Relaxed structures: I41/amd Mo2N(100) on P-6m2 WC(10-10)

1 cell of Mo2N(100) on 4 of WC(10-10), with [010] along [1-213]; the film is strained by +2.8% and −4.9% in the plane and +0.0% along its normal. The learned potential PET-MAD placed the film on the substrate, for up to three pairs of terminations. DFT then relaxed up to 6 Å on each side of the interface, with the rest of the substrate held and the rest of the film rigid, and the same atoms of each slab alone.

The strained slab of I41/amd Mo2N(100) alone (24 Mo and 12 N atoms), relaxed in r2SCAN+rVV10:
36
Lattice="2.8329 2.9049 0 -5.6658 5.8098 0 0 0 25.6" pbc="T T F"
N -1.306 2.816 7.339
N -1.536 5.932 7.341
Mo 0.132 1.326 7.58
Mo -2.794 4.331 7.608
Mo -0.048 4.418 7.608
Mo -2.975 7.423 7.579
N 0.051 1.431 9.591
Mo -1.44 2.947 9.569
Mo -1.403 5.802 9.569
N -2.893 7.317 9.589
Mo 1.302 3.046 9.688
Mo -4.144 5.701 9.688
N -1.475 2.971 11.702
N -1.367 5.776 11.705
Mo 0.011 1.452 11.781
Mo 0.098 4.262 11.773
Mo -2.94 4.486 11.769
Mo -2.852 7.296 11.78
Mo -1.416 2.924 13.826
Mo 1.309 3.031 13.834
Mo -4.144 5.714 13.836
Mo -1.424 5.818 13.83
N 0.058 1.411 13.927
N -2.898 7.336 13.923
N -1.494 2.981 15.941
N -1.344 5.761 15.946
Mo 0.144 4.213 15.982
Mo -2.978 4.525 15.973
Mo 0.011 1.432 16.068
Mo -2.851 7.307 16.064
Mo -1.509 3.008 17.946
Mo -1.321 5.724 17.95
Mo 1.458 2.861 18.024
Mo -4.287 5.865 18.022
N -0.112 1.553 18.348
N -2.718 7.174 18.344
